Relaxed point defects in NbKN2 (P41212)

Each is one defect in a periodic cell, named by the atoms that it adds and removes. Nearby atoms may have rearranged, and its site needn't be the most stable one. Unless it was free, the lattice is the bulk crystal's, which may come from another functional.

One interstitial He atom (HeK16N32Nb16), relaxed in r2SCAN with the lattice free:
65
Lattice="-6.0478 -5.9958 -8.2204 -6.0473 -5.9821 8.2101 -6.0586 6.0072 8.2201" pbc="T T T"
K -7.556 -4.865 -6.11
K -4.41 -4.256 -4.182
N -7.811 -3.642 -3.581
N -7.249 -6.66 -2.684
Nb -7.329 -4.82 -2.116
N -5.555 -4.347 -1.506
N -8.556 -4.691 -0.615
K -7.387 -2.118 -0.098
Nb -10.432 -10.098 -0.036
Nb -10.33 -4.22 0.007
Nb -4.344 -4.164 0.001
N -10.307 -2.356 0.505
N -4.395 -2.311 0.546
N -10.519 -8.266 0.56
He -8.452 -0.409 1.042
N -10.894 0.652 1.404
N -10.714 -5.283 1.582
N -4.625 0.696 1.578
K -13.501 -4.746 2.026
Nb -10.821 -1.195 1.98
K -7.321 1.413 2.032
Nb -10.829 -7.138 2.104
K -7.572 -4.868 2.126
Nb -4.742 -1.169 2.083
N -12.612 -1.651 2.543
N -12.638 -7.426 2.706
N -6.546 -1.482 2.675
N -3.505 -1.488 3.542
N -9.621 -1.337 3.504
N -9.58 -7.463 3.553
Nb -13.894 -7.747 4.147
K -4.411 -4.219 4.055
K -10.617 -4.067 4.111
Nb -13.79 -1.835 4.073
Nb -7.834 -1.756 4.105
K -4.516 1.878 4.147
N -13.726 -3.682 4.63
N -7.851 -3.626 4.605
N -7.717 2.342 4.676
N -7.307 -6.609 5.574
N -13.547 -6.655 5.716
N -7.456 -0.669 5.666
K -10.696 -7.171 6.137
Nb -7.346 -4.747 6.104
K -4.669 -1.217 6.129
K -16.652 -7.067 6.245
Nb -13.418 -4.781 6.199
K -10.591 -1.115 6.223
Nb -7.362 1.186 6.194
N -5.551 -4.287 6.646
N -11.606 -4.486 6.799
N -5.558 1.499 6.792
N -8.541 -4.56 7.622
N -14.668 -4.365 7.619
N -8.595 1.474 7.662
Nb -10.331 -4.181 8.232
K -7.581 -1.834 8.238
K -13.786 -1.68 8.16
K -7.689 4.246 8.151
N -10.361 -2.316 8.75
N -10.867 0.677 9.703
Nb -10.84 -1.179 10.246
N -12.642 -1.614 10.797
N -9.64 -1.371 11.761
Nb -13.822 -1.793 12.33
